Relaxed structures from a DFT study of interstitial N in ZnO (P63mc)

They can include metastable forms, forms that only their symmetry keeps from distorting, and reference structures, such as a clean host or a free molecule. Many lattices were held, and may come from another functional. Learned potentials proposed many of the starting structures, and made any amorphous part.

A supercell with the defect (1 N, 70 O and 70 Zn atoms, charge +3), relaxed in r2SCAN:
141
Lattice="0 11.2078 -5.2115 8.0885 -8.4059 -5.2115 -8.0885 -8.4059 -5.2115" pbc="T T T"
O 0.016 -9.311 -13.678
O -0.004 -3.732 -13.624
Zn -0.029 -7.479 -12.967
Zn -1.631 -4.65 -12.951
Zn 1.606 -4.63 -12.958
Zn -3.217 -1.864 -13.041
Zn 0.012 -1.835 -12.961
Zn 3.223 -1.846 -12.988
O -0.005 -13.034 -11.09
O 1.616 -10.274 -11.053
O -1.593 -10.236 -11.058
O -3.18 -1.895 -11.067
O -4.741 0.864 -11.105
O -1.568 0.906 -11.055
O 4.837 0.925 -11.068
O -3.207 -7.471 -11.043
O 0.007 -7.476 -11.02
O -1.595 -4.686 -11.007
O 1.612 -4.661 -11.009
O 0.022 -1.885 -11.009
O 3.234 -1.868 -11.029
O 1.614 0.894 -11.029
O 3.25 -7.485 -10.936
Zn -1.633 -12.071 -10.419
Zn 1.604 -12.121 -10.4
Zn 0.021 -9.332 -10.392
Zn -1.596 -6.55 -10.381
Zn 1.614 -6.53 -10.398
Zn -3.208 -3.744 -10.412
Zn 0.004 -3.738 -10.363
Zn 3.226 -3.733 -10.401
Zn -4.783 -1.019 -10.436
Zn -1.59 -0.947 -10.403
Zn 1.62 -0.95 -10.359
Zn 4.842 -0.935 -10.418
Zn -3.134 1.846 -10.435
Zn 0.025 1.86 -10.414
Zn 3.184 1.86 -10.422
Zn -0.329 -14.701 -10.269
Zn 6.131 2.048 -10.282
Zn -5.998 1.598 -9.976
O -1.593 -12.154 -8.454
O -4.824 -6.514 -8.47
O -6.474 -3.708 -8.479
O 6.474 -3.7 -8.472
O -4.859 -0.909 -8.467
O 4.877 -0.916 -8.459
O -3.262 1.86 -8.467
O -1.653 4.659 -8.468
O 1.621 4.675 -8.458
O 4.874 4.669 -8.455
O 1.614 -12.155 -8.441
O 0.013 -9.35 -8.429
O 3.227 -9.352 -8.404
O -3.215 -9.347 -8.444
O -1.614 -6.548 -8.417
O 1.617 -6.54 -8.427
O 4.859 -6.522 -8.401
O -3.244 -3.734 -8.444
O -0.004 -3.732 -8.39
O 3.244 -3.736 -8.439
O -1.62 -0.93 -8.425
O 1.617 -0.924 -8.375
O 0.009 1.883 -8.432
O 3.255 1.868 -8.443
O 6.484 1.885 -8.42
O -4.873 4.665 -8.444
O -6.43 1.853 -8.208
Zn -4.83 -10.282 -7.874
Zn 3.268 -1.873 -7.854
Zn -1.612 0.949 -7.854
Zn -1.642 6.527 -7.862
Zn 1.637 6.539 -7.857
Zn -1.597 -10.286 -7.82
Zn 1.613 -10.289 -7.788
Zn 4.848 -10.281 -7.832
Zn -3.227 -7.484 -7.84
Zn 0.01 -7.484 -7.818
Zn 3.232 -7.473 -7.821
Zn -1.633 -4.68 -7.828
Zn 1.632 -4.677 -7.826
Zn -4.867 -4.645 -7.841
Zn 4.869 -4.645 -7.818
Zn -6.446 -1.86 -7.797
Zn -3.243 -1.872 -7.837
Zn -0.013 -1.867 -7.791
Zn 6.468 -1.854 -7.8
Zn 4.846 0.921 -7.788
Zn 1.627 0.962 -7.809
Zn -3.237 3.709 -7.796
Zn 3.241 3.748 -7.849
Zn -0.007 3.765 -7.85
Zn -4.744 0.872 -7.643
O -6.762 -7.917 -5.872
O -3.253 -7.503 -5.855
O -4.881 -4.651 -5.863
O -3.275 -1.854 -5.864
O 3.288 -1.868 -5.876
O -1.65 0.975 -5.877
O -0.01 3.803 -5.87
O 3.261 3.764 -5.87
O -1.637 6.553 -5.881
O 1.646 6.555 -5.871
O 0.247 9.85 -5.885
O 0.001 -7.491 -5.838
O 3.215 -7.491 -5.837
O 6.384 -7.406 -5.823
O -1.667 -4.695 -5.843
O 1.635 -4.676 -5.844
O 4.867 -4.624 -5.843
O -0.032 -1.875 -5.772
O 1.619 0.983 -5.791
O -3.259 3.732 -5.841
Zn 1.663 -0.946 -5.402
Zn -0.016 -3.812 -5.299
Zn -1.689 -0.878 -5.296
Zn -0.059 1.936 -5.306
Zn 3.301 1.913 -5.274
Zn -1.59 -6.561 -5.232
Zn 1.605 -6.542 -5.225
Zn 4.731 -6.455 -5.21
Zn -3.236 -3.691 -5.225
Zn 3.232 -3.717 -5.226
Zn -4.877 -0.956 -5.15
Zn 4.874 -0.926 -5.203
Zn 1.646 4.645 -5.242
Zn -1.661 4.661 -5.23
Zn -4.552 -6.348 -5.099
Zn -3.236 1.891 -5.149
Zn 0 7.112 -5.118
O 1.665 -0.959 -3.363
O -0.005 -3.78 -3.273
O -3.256 -3.741 -3.25
O -1.656 -0.909 -3.283
O -0.033 1.91 -3.296
O 3.251 -3.742 -3.247
Zn -0.022 -1.886 -3.171
Zn 1.615 0.96 -3.158
Zn -1.613 0.946 -2.614
Zn -0.002 3.77 -2.644
N 0.416 -0.213 -1.228
